Relaxed point defects in Sc2SnS (R-3m)

Each is one defect in a periodic cell, named by the atoms that it adds and removes. Nearby atoms may have rearranged, and its site needn't be the most stable one. Unless it was free, the lattice is the bulk crystal's, which may come from another functional.

One S vacancy (S11Sc24Sn12), relaxed in r2SCAN+rVV10:
47
Lattice="-7.2014 2.0789 -7.3244 -1.8003 -7.276 -7.3244 9.0017 -19.7491 14.6488" pbc="T T T"
S -7.209 -6.223 -10.987
Sc -5.401 -5.202 -9.495
Sc -7.206 -2.077 -9.495
Sn -3.642 -10.462 -7.312
Sn -5.48 -7.278 -7.312
Sn -1.813 -7.283 -7.324
Sc -1.796 -9.357 -5.154
Sc -3.6 -6.232 -5.154
Sc -5.384 -3.108 -5.173
Sc -3.611 -12.513 -5.125
S -1.808 -17.658 -3.662
S -1.8 -11.451 -3.701
S -3.594 -8.312 -3.688
S -1.793 -5.211 -3.662
S -3.601 -2.079 -3.662
Sc -1.859 -13.546 -2.252
Sc -0.009 -16.628 -2.248
Sc -0.018 -10.408 -2.219
Sc -1.825 -7.29 -2.159
Sc -3.621 -4.166 -2.219
Sc -1.818 -1.05 -2.151
Sn 0.074 -18.667 0.007
Sn 1.716 -15.576 0.001
Sn -0.074 -12.516 -0.007
Sn -1.829 -9.436 0.001
Sn 0.012 -6.23 -0.001
Sc 1.825 -23.893 2.159
Sc 3.603 -20.779 2.248
Sc 0.009 -14.555 2.248
Sc 1.78 -11.445 2.192
Sc -0.04 -8.304 2.199
Sc 1.859 -17.637 2.252
S 1.786 -7.267 3.624
S 3.594 -22.871 3.688
S 1.8 -19.732 3.701
S 1.808 -13.525 3.662
Sc 5.421 -21.816 5.132
Sc 3.611 -18.67 5.125
Sc 1.84 -15.603 5.125
Sc 3.599 -12.482 5.077
Sn 5.48 -23.904 7.312
Sn 3.642 -20.721 7.312
Sn 5.485 -17.686 7.323
Sn 3.63 -14.471 7.323
Sc 7.219 -22.854 9.543
Sc 5.422 -19.741 9.543
S 7.216 -18.719 11.025
